Relaxed surfaces of MgV2O5 (Cmcm)

Miller indices refer to the conventional cell with roughly a = 3.7 Å, b = 10.2 Å, c = 11.2 Å. A slab's termination, or an adsorbate's site, needn't be the most stable one. Unless it was free, the lattice is the bulk crystal's, which may come from another functional.

A (023) slab with H2O added as an adsorbate (H2Mg12O61V24), relaxed in r2SCAN+U with the first 32 atoms held:
99
Lattice="7.3453 0 0 1.8513 18.6005 0 0 0 22.255" pbc="T T F"
O 1.843 13.861 5.917
O 5.524 14.101 5.922
O 3.682 18.096 6.026
O 7.358 18.113 6.028
O 3.772 5.548 6.225
O 7.268 5.552 6.206
V 1.858 4.95 6.338
O 1.842 3.249 6.355
O 5.498 3.323 6.523
V 5.542 5 6.521
V 1.945 17.705 6.56
V 5.617 17.687 6.562
O 3.682 8.523 6.743
O 7.351 8.535 6.749
O 1.841 11.21 6.683
O 5.515 11.223 6.711
Mg 1.844 1.435 6.954
Mg 5.51 1.427 6.979
Mg 3.729 10.573 7.121
Mg 7.301 10.581 7.129
V 5.515 13.063 7.133
V 1.842 12.908 7.177
O 3.669 0.8 7.429
O 7.342 0.808 7.43
V 3.671 7.075 7.48
V 7.358 7.09 7.488
O 1.835 6.448 7.657
O 3.632 12.754 7.744
O 5.517 6.444 7.792
O 7.399 12.757 7.752
O 1.837 16.627 7.763
O 5.525 16.642 7.791
O 1.847 14.013 8.902
O 5.522 14.016 8.958
O 1.835 1.603 9.113
O 5.511 1.578 9.114
O 3.653 10.097 9.068
O 7.39 10.103 9.077
V 3.667 0.945 9.37
V 7.355 0.942 9.375
O 3.656 7.218 9.45
O 7.376 7.23 9.448
V 3.677 13.6 9.475
V 7.367 13.606 9.483
O 5.505 4.505 9.624
O 1.828 4.523 9.66
Mg 1.848 16.05 9.76
Mg 5.519 16.021 9.772
Mg 1.841 6.557 9.982
Mg 5.518 6.589 9.982
O 1.866 18.097 10.107
O 5.506 18.103 10.108
V 3.679 9.017 10.272
V 7.365 9.022 10.28
O 3.661 15.399 10.305
O 7.379 15.409 10.306
V 1.819 3.08 10.403
V 5.498 3.067 10.371
O 3.658 2.424 10.63
O 7.333 2.418 10.636
O 3.654 12.515 10.679
O 7.394 12.522 10.688
O 5.522 8.62 10.807
O 1.851 8.628 10.867
O 5.536 5.993 11.933
O 1.801 6.006 11.976
O 3.643 9.86 12.021
O 7.425 9.86 12.029
O 5.514 16.169 11.96
O 1.852 16.169 12.094
O 1.826 3.226 12.336
O 5.493 3.199 12.297
V 3.674 15.534 12.266
V 7.362 15.549 12.273
V 5.538 9.563 12.629
V 1.865 9.725 12.58
Mg 3.752 12.063 12.618
Mg 7.312 12.073 12.628
Mg 3.648 2.608 12.766
Mg 7.333 2.617 12.808
O 5.531 11.401 13.04
O 3.684 14.088 13.011
O 7.355 14.101 13.018
V 5.422 4.916 13.145
O 1.86 11.412 13.062
O 3.679 0.703 13.229
V 1.763 4.996 13.239
V 5.488 17.632 13.222
O 7.328 0.783 13.398
V 1.827 17.687 13.403
O 3.761 17.076 13.536
O 7.259 17.079 13.515
O 3.689 4.524 13.699
O 7.283 4.501 13.697
O 5.559 8.532 13.851
O 1.886 8.776 13.876
H 1.847 7.272 14.49
O 1.608 6.342 14.77
H 0.671 6.382 15

A (023) slab with H2O added as an adsorbate (H2Mg12O61V24), relaxed in r2SCAN+U with the first 32 atoms held:
99
Lattice="7.3453 0 0 1.8513 18.6005 0 0 0 22.255" pbc="T T F"
O 1.843 13.861 5.917
O 5.524 14.101 5.922
O 3.682 18.096 6.026
O 7.358 18.113 6.028
O 3.772 5.548 6.225
O 7.268 5.552 6.206
V 1.858 4.95 6.338
O 1.842 3.249 6.355
O 5.498 3.323 6.523
V 5.542 5 6.521
V 1.945 17.705 6.56
V 5.617 17.687 6.562
O 3.682 8.523 6.743
O 7.351 8.535 6.749
O 1.841 11.21 6.683
O 5.515 11.223 6.711
Mg 1.844 1.435 6.954
Mg 5.51 1.427 6.979
Mg 3.729 10.573 7.121
Mg 7.301 10.581 7.129
V 5.515 13.063 7.133
V 1.842 12.908 7.177
O 3.669 0.8 7.429
O 7.342 0.808 7.43
V 3.671 7.075 7.48
V 7.358 7.09 7.488
O 1.835 6.448 7.657
O 3.632 12.754 7.744
O 5.517 6.444 7.792
O 7.399 12.757 7.752
O 1.837 16.627 7.763
O 5.525 16.642 7.791
O 1.848 14.018 8.897
O 5.522 14.019 8.956
O 1.836 1.585 9.104
O 5.511 1.592 9.117
O 3.664 10.096 9.07
O 7.381 10.1 9.075
V 3.676 0.946 9.37
V 7.346 0.939 9.373
O 3.66 7.224 9.451
O 7.372 7.228 9.457
V 3.676 13.606 9.471
V 7.368 13.611 9.479
O 1.813 4.51 9.615
O 5.522 4.522 9.675
Mg 5.521 16.024 9.771
Mg 1.847 16.052 9.759
Mg 1.846 6.553 9.991
Mg 5.513 6.587 10.002
O 1.85 18.095 10.108
O 5.522 18.104 10.109
V 3.677 9.019 10.277
V 7.366 9.024 10.282
O 3.661 15.404 10.302
O 7.379 15.412 10.305
V 1.818 3.07 10.361
V 5.501 3.073 10.406
O 3.659 2.429 10.62
O 7.334 2.41 10.633
O 3.647 12.519 10.672
O 7.399 12.524 10.681
O 5.522 8.623 10.831
O 1.85 8.637 10.862
O 1.872 6.003 11.958
O 5.45 5.996 11.986
O 3.655 9.869 12.023
O 7.406 9.877 12.023
O 5.515 16.168 11.959
O 1.853 16.166 12.095
O 1.822 3.175 12.286
O 5.501 3.208 12.332
V 3.675 15.532 12.264
V 7.363 15.549 12.272
V 5.536 9.602 12.618
V 1.858 9.721 12.58
Mg 3.729 12.068 12.609
Mg 7.33 12.079 12.618
Mg 3.664 2.608 12.774
Mg 7.319 2.581 12.788
O 5.529 11.42 13.003
O 3.684 14.087 13.01
O 7.354 14.101 13.017
V 1.738 4.886 13.142
O 1.857 11.421 13.067
O 3.676 0.696 13.223
V 5.425 4.981 13.246
V 5.488 17.626 13.222
O 7.34 0.768 13.408
V 1.829 17.672 13.413
O 3.763 17.066 13.54
O 7.261 17.074 13.517
O 3.605 4.459 13.697
O 7.372 4.514 13.698
O 1.863 8.777 13.848
O 5.559 8.619 13.912
H 5.479 7.257 14.479
O 5.315 6.285 14.792
H 4.407 6.274 15.119

A (023) slab with NH3 added as an adsorbate (H3Mg12NO60V24), relaxed in r2SCAN+U with the first 32 atoms held:
100
Lattice="7.3453 0 0 1.8513 18.6005 0 0 0 22.255" pbc="T T F"
O 1.843 13.861 5.917
O 5.524 14.101 5.922
O 3.682 18.096 6.026
O 7.358 18.113 6.028
O 3.772 5.548 6.225
O 7.268 5.552 6.206
V 1.858 4.95 6.338
O 1.842 3.249 6.355
O 5.498 3.323 6.523
V 5.542 5 6.521
V 1.945 17.705 6.56
V 5.617 17.687 6.562
O 3.682 8.523 6.743
O 7.351 8.535 6.749
O 1.841 11.21 6.683
O 5.515 11.223 6.711
Mg 1.844 1.435 6.954
Mg 5.51 1.427 6.979
Mg 3.729 10.573 7.121
Mg 7.301 10.581 7.129
V 5.515 13.063 7.133
V 1.842 12.908 7.177
O 3.669 0.8 7.429
O 7.342 0.808 7.43
V 3.671 7.075 7.48
V 7.358 7.09 7.488
O 1.835 6.448 7.657
O 3.632 12.754 7.744
O 5.517 6.444 7.792
O 7.399 12.757 7.752
O 1.837 16.627 7.763
O 5.525 16.642 7.791
O 1.847 14.015 8.902
O 5.522 14.024 8.952
O 1.841 1.607 9.11
O 5.516 1.573 9.112
O 3.65 10.094 9.068
O 7.378 10.1 9.078
V 3.67 0.945 9.369
V 7.362 0.941 9.373
O 3.651 7.218 9.454
O 7.374 7.229 9.454
V 3.678 13.606 9.471
V 7.365 13.612 9.479
O 5.511 4.503 9.614
O 1.832 4.536 9.691
Mg 5.519 16.025 9.771
Mg 1.848 16.052 9.759
Mg 1.838 6.569 10.022
Mg 5.514 6.588 9.98
O 1.876 18.097 10.108
O 5.506 18.104 10.108
V 3.67 9.017 10.276
V 7.354 9.023 10.285
O 3.661 15.404 10.305
O 7.379 15.415 10.306
V 1.829 3.08 10.407
V 5.507 3.065 10.363
O 3.668 2.423 10.626
O 7.342 2.417 10.631
O 3.664 12.52 10.674
O 7.375 12.527 10.683
O 5.511 8.615 10.816
O 1.841 8.629 10.871
O 5.535 5.971 11.929
O 1.825 6.023 12.036
O 3.633 9.873 12.017
O 7.404 9.874 12.027
O 5.515 16.175 11.961
O 1.852 16.17 12.096
O 1.839 3.204 12.337
O 5.508 3.189 12.283
V 3.674 15.537 12.266
V 7.361 15.551 12.273
V 5.519 9.568 12.634
V 1.846 9.75 12.577
Mg 3.745 12.068 12.611
Mg 7.293 12.077 12.62
Mg 3.667 2.601 12.767
Mg 7.348 2.602 12.798
O 1.846 11.447 13.038
O 5.519 11.406 13.05
O 3.687 14.092 13.011
O 7.345 14.104 13.018
V 5.475 4.9 13.148
O 3.687 0.7 13.242
V 5.491 17.629 13.228
V 1.809 4.969 13.265
O 7.331 0.777 13.405
V 1.828 17.681 13.408
O 3.761 17.075 13.541
O 7.261 17.074 13.524
O 3.726 4.478 13.731
O 7.295 4.474 13.711
O 5.513 8.544 13.863
O 1.85 8.835 13.885
H 1.852 7.202 14.621
N 1.797 6.225 14.954
H 0.936 6.133 15.481
H 2.583 6.067 15.574

A (023) slab with NH3 added as an adsorbate (H3Mg12NO60V24), relaxed in r2SCAN+U with the first 32 atoms held:
100
Lattice="7.3453 0 0 1.8513 18.6005 0 0 0 22.255" pbc="T T F"
O 1.843 13.861 5.917
O 5.524 14.101 5.922
O 3.682 18.096 6.026
O 7.358 18.113 6.028
O 3.772 5.548 6.225
O 7.268 5.552 6.206
V 1.858 4.95 6.338
O 1.842 3.249 6.355
O 5.498 3.323 6.523
V 5.542 5 6.521
V 1.945 17.705 6.56
V 5.617 17.687 6.562
O 3.682 8.523 6.743
O 7.351 8.535 6.749
O 1.841 11.21 6.683
O 5.515 11.223 6.711
Mg 1.844 1.435 6.954
Mg 5.51 1.427 6.979
Mg 3.729 10.573 7.121
Mg 7.301 10.581 7.129
V 5.515 13.063 7.133
V 1.842 12.908 7.177
O 3.669 0.8 7.429
O 7.342 0.808 7.43
V 3.671 7.075 7.48
V 7.358 7.09 7.488
O 1.835 6.448 7.657
O 3.632 12.754 7.744
O 5.517 6.444 7.792
O 7.399 12.757 7.752
O 1.837 16.627 7.763
O 5.525 16.642 7.791
O 1.848 14.023 8.909
O 5.523 14.014 8.946
O 1.838 1.611 9.104
O 5.513 1.597 9.114
O 3.648 10.092 9.067
O 7.377 10.097 9.076
V 3.672 0.948 9.364
V 7.353 0.945 9.367
O 3.656 7.21 9.45
O 7.37 7.219 9.453
V 3.682 13.609 9.475
V 7.363 13.611 9.482
O 1.818 4.53 9.657
O 5.523 4.518 9.657
Mg 1.849 16.035 9.794
Mg 5.521 16.028 9.769
Mg 1.841 6.588 10
Mg 5.513 6.611 9.986
O 1.863 18.107 10.1
O 5.516 18.11 10.094
V 3.668 9.018 10.277
V 7.356 9.023 10.286
O 3.695 15.411 10.304
O 7.349 15.415 10.306
V 1.819 3.08 10.376
V 5.504 3.072 10.38
O 3.661 2.435 10.633
O 7.337 2.416 10.647
O 3.655 12.525 10.678
O 7.388 12.527 10.686
O 5.512 8.6 10.811
O 1.841 8.607 10.861
O 1.857 5.986 12.003
O 5.502 5.964 11.973
O 3.635 9.869 12.008
O 7.402 9.872 12.018
O 1.848 16.157 12.03
O 5.521 16.233 12.082
O 1.832 3.203 12.323
O 5.507 3.206 12.325
V 3.68 15.541 12.278
V 7.361 15.545 12.278
V 5.518 9.566 12.63
V 1.847 9.725 12.586
Mg 3.735 12.064 12.62
Mg 7.301 12.065 12.626
Mg 3.662 2.578 12.743
Mg 7.333 2.565 12.79
O 3.7 14.088 13.023
O 7.331 14.093 13.027
O 1.847 11.422 13.075
O 5.517 11.401 13.055
O 3.664 0.657 13.17
V 1.732 4.902 13.198
V 5.408 4.913 13.196
V 5.511 17.618 13.439
V 1.84 17.664 13.374
O 7.339 0.781 13.458
O 3.687 17.002 13.568
O 7.335 17.008 13.564
O 3.666 4.477 13.739
O 7.339 4.51 13.738
O 5.52 8.53 13.845
O 1.856 8.777 13.852
N 5.521 17.46 15.551
H 5.565 16.471 15.78
H 4.678 17.838 15.97
H 6.336 17.905 15.958

A (023) slab with NH3 added as an adsorbate (H3Mg12NO60V24), relaxed in r2SCAN+U with the first 32 atoms held:
100
Lattice="7.3453 0 0 1.8513 18.6005 0 0 0 22.255" pbc="T T F"
O 1.843 13.861 5.917
O 5.524 14.101 5.922
O 3.682 18.096 6.026
O 7.358 18.113 6.028
O 3.772 5.548 6.225
O 7.268 5.552 6.206
V 1.858 4.95 6.338
O 1.842 3.249 6.355
O 5.498 3.323 6.523
V 5.542 5 6.521
V 1.945 17.705 6.56
V 5.617 17.687 6.562
O 3.682 8.523 6.743
O 7.351 8.535 6.749
O 1.841 11.21 6.683
O 5.515 11.223 6.711
Mg 1.844 1.435 6.954
Mg 5.51 1.427 6.979
Mg 3.729 10.573 7.121
Mg 7.301 10.581 7.129
V 5.515 13.063 7.133
V 1.842 12.908 7.177
O 3.669 0.8 7.429
O 7.342 0.808 7.43
V 3.671 7.075 7.48
V 7.358 7.09 7.488
O 1.835 6.448 7.657
O 3.632 12.754 7.744
O 5.517 6.444 7.792
O 7.399 12.757 7.752
O 1.837 16.627 7.763
O 5.525 16.642 7.791
O 1.847 14.024 8.893
O 5.522 14.02 8.956
O 1.84 1.579 9.103
O 5.515 1.597 9.114
O 3.657 10.095 9.069
O 7.372 10.099 9.077
V 3.681 0.945 9.368
V 7.348 0.937 9.371
O 3.658 7.222 9.452
O 7.368 7.227 9.458
V 3.674 13.61 9.468
V 7.369 13.614 9.477
O 1.815 4.507 9.606
O 5.526 4.535 9.703
Mg 5.522 16.024 9.771
Mg 1.846 16.053 9.757
Mg 1.843 6.555 9.984
Mg 5.51 6.598 10.025
O 1.848 18.095 10.109
O 5.531 18.105 10.11
V 3.669 9.02 10.279
V 7.356 9.024 10.286
O 3.661 15.409 10.302
O 7.38 15.415 10.306
V 1.823 3.068 10.353
V 5.509 3.074 10.409
O 3.666 2.43 10.617
O 7.34 2.408 10.63
O 3.634 12.525 10.67
O 7.408 12.529 10.679
O 5.512 8.619 10.833
O 1.841 8.633 10.865
O 1.88 5.984 11.949
O 5.471 6.016 12.038
O 3.638 9.884 12.015
O 7.399 9.885 12.023
O 5.515 16.17 11.962
O 1.853 16.173 12.096
O 1.829 3.164 12.276
O 5.514 3.192 12.337
V 3.672 15.535 12.265
V 7.364 15.552 12.272
V 5.519 9.625 12.622
V 1.846 9.726 12.582
Mg 3.714 12.073 12.607
Mg 7.323 12.083 12.616
Mg 3.672 2.596 12.762
Mg 7.334 2.569 12.787
O 5.519 11.451 12.994
O 3.673 14.092 13.011
O 7.359 14.106 13.018
V 1.77 4.872 13.136
O 1.846 11.424 13.076
O 3.677 0.691 13.231
V 5.488 17.621 13.229
V 5.454 4.957 13.26
O 7.347 0.764 13.428
V 1.83 17.668 13.423
O 3.763 17.062 13.55
O 7.261 17.072 13.525
O 3.611 4.439 13.693
O 7.401 4.49 13.724
O 1.849 8.775 13.848
O 5.516 8.687 13.932
H 5.47 7.156 14.636
N 5.447 6.165 14.966
H 4.604 6.038 15.514
H 6.253 6.017 15.562

A (023) slab with NH3 added as an adsorbate (H3Mg12NO60V24), relaxed in r2SCAN+U with the first 32 atoms held:
100
Lattice="7.3453 0 0 1.8513 18.6005 0 0 0 22.255" pbc="T T F"
O 1.843 13.861 5.917
O 5.524 14.101 5.922
O 3.682 18.096 6.026
O 7.358 18.113 6.028
O 3.772 5.548 6.225
O 7.268 5.552 6.206
V 1.858 4.95 6.338
O 1.842 3.249 6.355
O 5.498 3.323 6.523
V 5.542 5 6.521
V 1.945 17.705 6.56
V 5.617 17.687 6.562
O 3.682 8.523 6.743
O 7.351 8.535 6.749
O 1.841 11.21 6.683
O 5.515 11.223 6.711
Mg 1.844 1.435 6.954
Mg 5.51 1.427 6.979
Mg 3.729 10.573 7.121
Mg 7.301 10.581 7.129
V 5.515 13.063 7.133
V 1.842 12.908 7.177
O 3.669 0.8 7.429
O 7.342 0.808 7.43
V 3.671 7.075 7.48
V 7.358 7.09 7.488
O 1.835 6.448 7.657
O 3.632 12.754 7.744
O 5.517 6.444 7.792
O 7.399 12.757 7.752
O 1.837 16.627 7.763
O 5.525 16.642 7.791
O 1.847 14.015 8.901
O 5.522 14.023 8.953
O 1.841 1.608 9.11
O 5.517 1.573 9.112
O 3.646 10.095 9.069
O 7.377 10.1 9.077
V 3.671 0.948 9.369
V 7.363 0.939 9.373
O 3.65 7.221 9.452
O 7.373 7.227 9.457
V 3.678 13.606 9.471
V 7.365 13.612 9.479
O 5.525 4.502 9.614
O 1.822 4.538 9.694
Mg 5.519 16.026 9.771
Mg 1.848 16.05 9.758
Mg 1.841 6.572 10.025
Mg 5.51 6.588 9.979
O 1.877 18.095 10.108
O 5.506 18.107 10.108
V 3.669 9.018 10.276
V 7.353 9.023 10.284
O 3.661 15.403 10.305
O 7.378 15.415 10.306
V 1.829 3.081 10.407
V 5.513 3.065 10.363
O 3.669 2.429 10.623
O 7.344 2.41 10.633
O 3.662 12.52 10.674
O 7.379 12.527 10.683
O 5.511 8.616 10.815
O 1.84 8.628 10.872
O 5.475 5.971 11.929
O 1.862 6.023 12.04
O 3.631 9.871 12.019
O 7.404 9.874 12.025
O 5.514 16.176 11.959
O 1.852 16.168 12.098
O 1.83 3.205 12.338
O 5.511 3.19 12.283
V 3.674 15.536 12.265
V 7.36 15.551 12.273
V 5.519 9.567 12.633
V 1.845 9.751 12.578
Mg 3.743 12.068 12.611
Mg 7.292 12.08 12.62
Mg 3.671 2.609 12.768
Mg 7.35 2.59 12.795
O 1.846 11.447 13.038
O 5.518 11.406 13.048
O 3.687 14.092 13.011
O 7.343 14.104 13.018
V 5.546 4.9 13.147
O 3.689 0.701 13.23
V 5.487 17.631 13.223
V 1.868 4.969 13.267
O 7.329 0.773 13.413
V 1.825 17.677 13.413
O 3.762 17.074 13.542
O 7.259 17.074 13.522
O 3.719 4.456 13.712
O 7.29 4.492 13.728
O 5.517 8.542 13.861
O 1.845 8.841 13.889
H 1.864 7.204 14.619
N 1.874 6.228 14.953
H 1.06 6.1 15.544
H 2.711 6.105 15.511
